Relaxed structures: C2/c ZnSiO3(100) on P-3m1 MgO2H2(0001)

1 cell of ZnSiO3(100) on 6 of MgO2H2(0001), with [001] along [1-100]; the film is strained by +2.8% and +2.3% in the plane and −1.8% along its normal. The learned potential PET-MAD placed the film on the substrate, for up to three pairs of terminations. DFT then relaxed up to 6 Å on each side of the interface, with the rest of the substrate held and the rest of the film rigid, and the same atoms of each slab alone.

The slab of P-3m1 MgO2H2(0001) alone (48 H, 24 Mg and 48 O atoms), relaxed in r2SCAN+rVV10:
120
Lattice="0 5.4035 0 -9.3592 0 0 0 0 32" pbc="T T F"
H -7.788 0.891 7.105
H -4.668 0.891 7.105
H -1.549 0.891 7.105
H -9.348 3.593 7.105
H -6.228 3.593 7.105
H -3.109 3.593 7.105
O -7.794 0.896 8.06
O -4.675 0.896 8.06
O -1.555 0.896 8.06
O -9.354 3.598 8.06
O -6.234 3.598 8.06
O -3.115 3.598 8.06
Mg -7.795 2.698 9.083
Mg -4.675 2.698 9.083
Mg -1.555 2.698 9.083
Mg -9.355 5.399 9.083
Mg -6.235 5.399 9.083
Mg -3.115 5.399 9.083
O -9.353 1.796 10.13
O -6.233 1.796 10.13
O -3.113 1.796 10.13
O -7.793 4.498 10.13
O -4.673 4.498 10.13
O -1.553 4.498 10.13
H -9.357 1.798 11.089
H -6.237 1.798 11.089
H -3.118 1.798 11.089
H -7.797 4.5 11.089
H -4.678 4.5 11.089
H -1.558 4.5 11.089
H -7.799 0.901 11.71
H -4.68 0.901 11.71
H -1.56 0.901 11.71
H -6.239 3.602 11.71
H -3.12 3.602 11.71
H 0 3.602 11.71
O -7.799 0.901 12.675
O -4.68 0.901 12.675
O -1.56 0.901 12.675
O -6.239 3.602 12.675
O -3.12 3.602 12.675
O 0 3.602 12.675
Mg -6.239 0 13.712
Mg -3.12 0 13.712
Mg 0 0 13.712
Mg -7.799 2.702 13.712
Mg -4.68 2.702 13.712
Mg -1.56 2.702 13.712
O -6.239 1.801 14.75
O -3.12 1.801 14.75
O 0 1.801 14.75
O -7.799 4.503 14.75
O -4.68 4.503 14.75
O -1.56 4.503 14.75
H -6.239 1.801 15.715
H -3.12 1.801 15.715
H 0 1.801 15.715
H -7.799 4.503 15.715
H -4.68 4.503 15.715
H -1.56 4.503 15.715
H -7.799 0.901 16.283
H -4.68 0.901 16.283
H -1.56 0.901 16.283
H -6.239 3.602 16.283
H -3.12 3.602 16.283
H 0 3.602 16.283
O -7.799 0.901 17.248
O -4.68 0.901 17.248
O -1.56 0.901 17.248
O -6.239 3.602 17.248
O -3.12 3.602 17.248
O 0 3.602 17.248
Mg -6.239 0 18.286
Mg -3.12 0 18.286
Mg 0 0 18.286
Mg -7.799 2.702 18.286
Mg -4.68 2.702 18.286
Mg -1.56 2.702 18.286
O -6.239 1.801 19.324
O -3.12 1.801 19.324
O 0 1.801 19.324
O -7.799 4.503 19.324
O -4.68 4.503 19.324
O -1.56 4.503 19.324
H -6.241 1.803 20.285
H -3.121 1.803 20.285
H -0.001 1.803 20.285
H -7.801 4.504 20.285
H -4.681 4.504 20.285
H -1.561 4.504 20.285
H -7.801 0.903 20.909
H -4.681 0.903 20.909
H -1.562 0.903 20.909
H -6.241 3.605 20.909
H -3.122 3.605 20.909
H -0.002 3.605 20.909
O -7.8 0.903 21.87
O -4.68 0.903 21.87
O -1.561 0.903 21.87
O -6.24 3.604 21.87
O -3.12 3.604 21.87
O -0.001 3.604 21.87
Mg -6.24 0.002 22.912
Mg -3.121 0.002 22.912
Mg -0.001 0.002 22.912
Mg -7.8 2.704 22.912
Mg -4.681 2.704 22.912
Mg -1.561 2.704 22.912
O -6.24 1.803 23.944
O -3.121 1.803 23.944
O -0.001 1.803 23.944
O -7.8 4.505 23.944
O -4.681 4.505 23.944
O -1.561 4.505 23.944
H -6.242 1.804 24.9
H -3.123 1.804 24.9
H -0.003 1.804 24.9
H -7.802 4.505 24.9
H -4.683 4.505 24.9
H -1.563 4.505 24.9
